Relaxed structures: Im-3m Li(110) on I4/mmm SrGa4(112)

9 cells of Li(110) on 2 of SrGa4(112), with [1-1-1] along [1-31]; the film is strained by +3.0% and −2.9% in the plane and −0.6% along its normal. The learned potential PET-MAD placed the film on the substrate, for up to three pairs of terminations. DFT then relaxed up to 6 Å on each side of the interface, with the rest of the substrate held and the rest of the film rigid, and the same atoms of each slab alone.

The interface (Ga40Li45Sr10), relaxed in r2SCAN+rVV10:
95
Lattice="6.1659 6.2299 0 -6.1659 6.2299 0 0 0 38.4" pbc="T T F"
Ga 1.331 3.114 7.553
Ga 1.33 9.344 7.553
Sr -6.13 6.23 7.929
Sr 0.036 6.23 7.929
Ga -3.06 4.88 7.95
Ga 3.106 4.88 7.95
Ga -3.059 7.577 7.954
Ga 3.107 7.577 7.954
Ga -1.165 3.116 8.323
Ga -1.165 9.346 8.323
Ga -3.621 6.225 10.178
Ga 2.545 6.225 10.178
Ga -1.663 4.585 10.607
Ga 4.503 4.585 10.607
Ga -1.664 7.874 10.606
Ga 4.502 7.874 10.606
Sr 1.429 3.112 10.778
Sr 1.429 9.342 10.778
Ga -5.888 6.229 11.279
Ga 0.278 6.229 11.279
Ga -2.069 3.115 12.758
Ga -2.069 9.345 12.758
Ga -0.064 1.557 13.389
Ga -0.064 4.672 13.389
Sr -3.147 6.23 13.389
Sr 3.019 6.23 13.389
Ga -0.064 7.787 13.389
Ga -0.064 10.902 13.389
Ga 1.94 3.115 14.02
Ga 1.94 9.345 14.02
Ga -0.427 6.19 15.449
Ga 5.724 6.251 15.465
Sr -1.561 3.107 16.117
Ga 1.55 7.793 16.06
Sr -1.56 9.345 16.108
Ga 1.549 10.891 16.082
Ga 1.536 1.652 16.154
Ga 1.547 4.572 16.151
Ga 3.468 6.207 16.72
Ga -2.678 6.271 16.654
Ga 1.113 9.31 18.135
Ga 1.221 3.102 18.473
Sr -0.014 0.039 18.626
Sr 0.05 6.191 18.621
Ga -3.163 4.826 18.816
Ga -2.987 7.529 18.93
Ga 3.178 4.867 19.009
Ga 3.07 7.623 18.988
Ga -1.284 3.177 19.417
Ga -1.065 9.32 19.424
Li 1.55 9.369 20.771
Li -3.193 9.215 20.937
Li -4.343 6.636 21.22
Li 0.435 3.708 21.265
Li -2.138 4.913 21.308
Li 2.234 6.111 21.262
Li -0.898 7.656 21.507
Li 4.452 7.883 21.479
Li -1.119 10.973 21.508
Li 0.595 1.945 23.627
Li -0.045 5.633 23.612
Li 1.869 7.813 23.631
Li 1.284 11.127 23.589
Li 2.562 4.133 23.683
Li -2.11 3.529 23.794
Li -2.789 7.001 23.761
Li 4.589 6.269 23.892
Li -0.829 9.166 23.868
Li 0.204 3.866 26.122
Li -2.536 5.25 26.122
Li 2.26 5.942 26.122
Li -5.277 6.634 26.122
Li -0.481 7.327 26.122
Li 4.315 8.019 26.122
Li -3.221 8.711 26.122
Li 1.574 9.403 26.122
Li -1.166 10.788 26.122
Li 0.547 2.137 28.523
Li -2.193 3.521 28.523
Li 2.602 4.213 28.523
Li -0.138 5.598 28.523
Li 4.658 6.29 28.523
Li -2.878 6.982 28.523
Li 1.917 7.674 28.523
Li -0.823 9.059 28.523
Li 1.232 11.136 28.523
Li 0.2 3.868 30.87
Li -2.541 5.253 30.87
Li 2.255 5.945 30.87
Li -5.281 6.637 30.87
Li -0.486 7.329 30.87
Li 4.31 8.021 30.87
Li -3.226 8.714 30.87
Li 1.57 9.406 30.87
Li -1.171 10.79 30.87

The strained slab of Im-3m Li(110) alone (Li45), relaxed in r2SCAN+rVV10:
45
Lattice="6.1659 6.2299 0 -6.1659 6.2299 0 0 0 23.04" pbc="T T F"
Li 0.189 3.863 6.775
Li -2.551 5.248 6.775
Li 2.244 5.94 6.775
Li -5.292 6.632 6.775
Li -0.496 7.324 6.775
Li 4.3 8.017 6.775
Li -3.236 8.709 6.775
Li 1.559 9.401 6.775
Li -1.181 10.785 6.775
Li 0.538 2.132 9.12
Li -2.202 3.517 9.12
Li 2.594 4.209 9.12
Li -0.147 5.593 9.12
Li 4.649 6.285 9.12
Li -2.887 6.978 9.12
Li 1.909 7.67 9.12
Li -0.832 9.054 9.12
Li 1.223 11.131 9.12
Li 0.195 3.86 11.517
Li -2.546 5.245 11.517
Li 2.25 5.937 11.517
Li -5.286 6.629 11.517
Li -0.49 7.321 11.517
Li 4.305 8.014 11.517
Li -3.231 8.706 11.517
Li 1.565 9.398 11.517
Li -1.175 10.782 11.517
Li 0.538 2.131 13.918
Li -2.203 3.516 13.918
Li 2.593 4.208 13.918
Li -0.147 5.592 13.918
Li 4.648 6.285 13.918
Li -2.888 6.977 13.918
Li 1.908 7.669 13.918
Li -0.832 9.053 13.918
Li 1.223 11.13 13.918
Li 0.19 3.863 16.265
Li -2.55 5.247 16.265
Li 2.245 5.939 16.265
Li -5.291 6.632 16.265
Li -0.495 7.324 16.265
Li 4.301 8.016 16.265
Li -3.235 8.708 16.265
Li 1.56 9.4 16.265
Li -1.18 10.785 16.265
